Relaxed surfaces of Ta2H3 (Fdd2)

Miller indices refer to the conventional cell with roughly a = 7.2 Å, b = 6.8 Å, c = 7.1 Å. A slab's termination, or an adsorbate's site, needn't be the most stable one. Unless it was free, the lattice is the bulk crystal's, which may come from another functional.

A (101) slab (60 H and 40 Ta atoms), relaxed in r2SCAN with the first 32 atoms held:
100
Lattice="6.718 0 0 0 10.1638 0 0 0 27.557" pbc="T T F"
Ta 0.06 1.481 11.724
Ta 4.979 4.022 11.724
Ta 0.06 6.562 11.724
Ta 4.979 9.103 11.724
Ta 3.299 1.285 11.903
Ta 1.739 3.826 11.903
Ta 3.299 6.367 11.903
Ta 1.739 8.908 11.903
H 5.09 0.736 12.513
H 6.667 3.277 12.513
H 5.09 5.818 12.513
H 6.667 8.359 12.513
H 0 0.474 13.593
H 5.038 3.015 13.593
H 0 5.556 13.593
H 5.038 8.097 13.593
H 3.41 1.916 13.76
H 1.628 4.457 13.76
H 3.41 6.998 13.76
H 1.628 9.539 13.76
Ta 1.62 1.261 14.255
Ta 3.419 3.802 14.255
Ta 1.62 6.342 14.255
Ta 3.419 8.883 14.255
Ta 5.098 1.065 14.434
Ta 6.658 3.606 14.434
Ta 5.098 6.147 14.434
Ta 6.658 8.688 14.434
H 3.308 0.516 15.044
H 1.731 3.057 15.044
H 3.308 5.598 15.044
H 1.731 8.139 15.044
H 4.349 5.337 8.019
H 5.943 7.84 8.03
H 0.709 2.713 8.079
H 1.515 9.941 8.414
H 4.926 9.985 8.424
H 3.32 2.294 8.528
H 5.226 3.258 8.548
H 6.703 5.775 8.514
H 3.354 7.433 8.531
H 1.887 4.872 8.577
Ta 1.546 1.518 9.332
Ta 3.605 4.097 9.303
Ta 5.134 6.605 9.289
Ta 6.536 9.154 9.33
Ta 0.117 3.97 9.412
Ta 3.294 9.14 9.431
Ta 5.039 1.48 9.479
Ta 1.657 6.587 9.477
H 3.275 0.851 9.926
H 1.843 3.354 9.945
H 1.553 8.468 9.878
H 3.448 5.926 9.967
H 1.67 0.656 11.112
H 3.356 3.184 11.119
H 1.697 5.713 11.142
H 3.358 8.277 11.111
H 0.02 4.667 11.242
H 5.015 7.186 11.155
H 0.024 9.726 11.182
H 5.009 2.128 11.268
H 1.696 0.28 16.156
H 5.033 1.692 16.247
H 3.322 2.797 16.157
H 6.696 4.244 16.229
H 1.716 5.356 16.196
H 5.07 6.805 16.228
H 3.352 7.901 16.19
H 0.011 9.322 16.239
Ta 0.068 1.009 16.862
Ta 4.953 3.528 16.863
Ta 0.056 6.066 16.876
Ta 5.003 8.635 16.9
Ta 3.322 0.946 16.99
Ta 1.72 3.537 16.972
Ta 3.323 6.091 16.977
Ta 1.73 8.584 16.99
H 6.664 2.829 17.532
H 5.062 5.358 17.528
H 5.062 0.301 17.59
H 6.71 7.902 17.555
Ta 1.609 1.075 19.221
Ta 3.362 3.542 19.23
Ta 0.004 3.597 19.246
Ta 5.107 6.105 19.246
Ta 4.988 1.028 19.324
Ta 1.742 6.103 19.256
Ta 3.359 8.628 19.298
Ta 0.021 8.687 19.251
H 6.628 0.302 20.131
H 3.31 1.755 20.059
H 1.761 9.495 20.092
H 1.52 2.806 20.182
H 5.154 2.822 20.178
H 0.034 5.33 20.19
H 3.391 5.278 20.158
H 5.104 7.816 20.16
H 2.348 7.456 20.456
H 4.233 9.898 20.484

A (101) slab (30 H and 20 Ta atoms), relaxed in r2SCAN with the first 16 atoms held:
50
Lattice="5.0819 0 0 0 6.718 0 0 0 26.4768" pbc="T T F"
H 4.346 5.09 11.433
H 1.805 6.667 11.433
H 4.608 0 12.513
H 2.067 5.038 12.513
H 0.625 1.628 12.68
H 3.166 3.41 12.68
Ta 3.821 1.62 13.175
Ta 1.28 3.419 13.175
Ta 4.016 5.098 13.354
Ta 1.475 6.658 13.354
H 2.025 1.731 13.964
H 4.566 3.308 13.964
H 4.828 1.679 15.044
H 2.287 3.359 15.044
H 0.845 0.051 15.212
H 3.386 4.987 15.212
H 1.751 5.168 7.322
H 4.292 6.589 7.322
H 0.219 1.765 7.415
H 2.76 3.273 7.415
Ta 3.571 1.613 8.311
Ta 1.03 3.426 8.311
Ta 3.49 5.103 8.299
Ta 0.949 6.653 8.299
H 1.688 1.656 8.804
H 4.229 3.383 8.804
H 4.392 1.689 10.038
H 1.851 3.349 10.038
H 0.417 0.028 10.123
H 2.958 5.011 10.123
Ta 3.601 0.041 10.655
Ta 1.06 4.997 10.655
Ta 1.238 1.711 10.804
Ta 3.778 3.327 10.804
Ta 4.093 0.06 15.796
Ta 1.552 4.979 15.796
Ta 1.628 1.73 15.885
Ta 4.169 3.308 15.885
H 4.792 5.078 16.483
H 2.251 6.679 16.483
H 0.911 1.646 17.762
H 3.452 3.392 17.762
Ta 4.106 1.614 18.177
Ta 1.565 3.424 18.177
Ta 4.214 5.103 18.251
Ta 1.673 6.653 18.251
H 4.978 0.002 19.163
H 2.419 1.664 19.163
H 4.96 3.375 19.163
H 2.437 5.036 19.163

A (111) slab (18 H and 12 Ta atoms), relaxed in r2SCAN with the first 13 atoms held:
30
Lattice="4.8039 0 0 -2.3487 4.4494 0 0 0 26.6438" pbc="T T F"
H -1.09 3.966 11.093
H 1.312 3.989 11.107
Ta 2.548 2.456 11.493
H -0.395 2.327 11.939
H 1.187 1.156 12.056
Ta 0.146 4.256 12.647
H 2.007 3.904 12.95
Ta 0.009 1.429 13.586
H -1.215 4.287 14.064
Ta 2.411 2.783 14.454
H 3.607 1.374 15.136
H 1.205 1.397 15.151
Ta 0.092 4.314 15.536
H 2.397 3.489 7.091
H 2.239 0.666 7.752
Ta 0.117 0.76 7.908
H -0.443 2.656 7.856
Ta 2.602 2.394 8.646
Ta 0.13 3.946 9.414
H 1.208 2.391 10.015
Ta 0.054 0.905 10.492
H 1.956 4.102 15.904
H -1.258 3 16.061
Ta 0.002 1.679 16.697
Ta 2.39 3.312 17.601
Ta 2.346 0.272 18.145
H 1.197 1.814 18.236
H 3.533 1.805 18.225
H -1.305 3.723 19.109
H 1.289 3.696 19.107

A (211) slab (48 H and 32 Ta atoms), relaxed in r2SCAN with the first 30 atoms held:
80
Lattice="4.8039 0 0 0.2132 12.1815 0 0 0 26.5454" pbc="T T F"
Ta 4.866 7.193 11.45
Ta 0.092 4.08 11.503
H 3.535 2.667 11.602
H 1.258 5.638 11.626
H 3.66 5.654 11.647
H 1.24 8.741 11.581
Ta 0.039 1.197 11.711
Ta 4.919 10.401 11.659
H 1.901 0.765 11.88
H 1.954 3.811 11.88
Ta 2.517 11.39 12.927
Ta 2.548 8.277 12.979
H 3.482 0.757 13.058
Ta 2.358 2.417 13.136
H 1.187 6.864 13.079
H 3.714 9.835 13.103
H 1.312 9.851 13.124
Ta 2.494 5.395 13.188
H 4.356 4.962 13.357
H 4.409 8.008 13.357
Ta 4.759 3.406 14.404
Ta 4.79 0.293 14.456
H 1.133 4.954 14.535
H 1.152 1.85 14.58
H 3.554 1.867 14.601
Ta 4.813 6.614 14.612
H 3.642 11.061 14.556
Ta 4.95 9.592 14.665
H 1.847 0.024 14.834
H 2.007 9.16 14.834
H 4.843 6.564 7.633
H 0.558 9.605 7.697
H 0.333 3.468 7.752
H 3.047 2.815 8.327
H 3.519 0.334 8.395
H 2.063 5.415 8.418
H 1.049 0.332 8.474
H 3.569 9.49 8.587
Ta 4.662 2.032 8.943
Ta 0.199 5.079 8.882
H 2.12 7.719 8.861
Ta 0.152 8.058 8.86
Ta 4.881 11.032 8.945
H 3.565 4.576 10.037
Ta 2.375 0.008 10.097
H 1.24 1.564 10.135
Ta 2.417 3.043 10.114
Ta 2.458 6.154 10.11
Ta 2.524 9.096 10.15
H 1.447 10.667 10.115
H 4.37 8.786 10.516
H 4.4 11.909 10.568
H 1.081 3.105 16.01
Ta 2.417 4.615 16.019
H 3.64 6.145 16.048
Ta 2.439 7.676 16.004
Ta 2.365 1.63 16.095
H 1.145 6.15 16.101
H 3.675 9.189 16.051
Ta 2.491 10.776 16.066
H 4.274 1.079 16.242
H 4.283 4.177 16.261
H 1.206 10.241 17.413
Ta 4.833 11.778 17.387
H 0.995 1.124 17.457
Ta 4.674 2.745 17.507
Ta 4.846 8.738 17.534
Ta 4.764 5.76 17.611
Ta 2.313 3.804 18.573
Ta 2.419 6.916 18.592
Ta 2.572 10.025 18.646
Ta 2.336 0.722 18.654
H 4.354 7.261 18.783
H 4.498 10.206 18.793
H 3.462 5.339 19.135
H 1.196 5.427 19.132
H 1.386 8.516 19.116
H 1.158 2.373 19.197
H 3.493 2.351 19.159
H 2.533 11.467 19.939
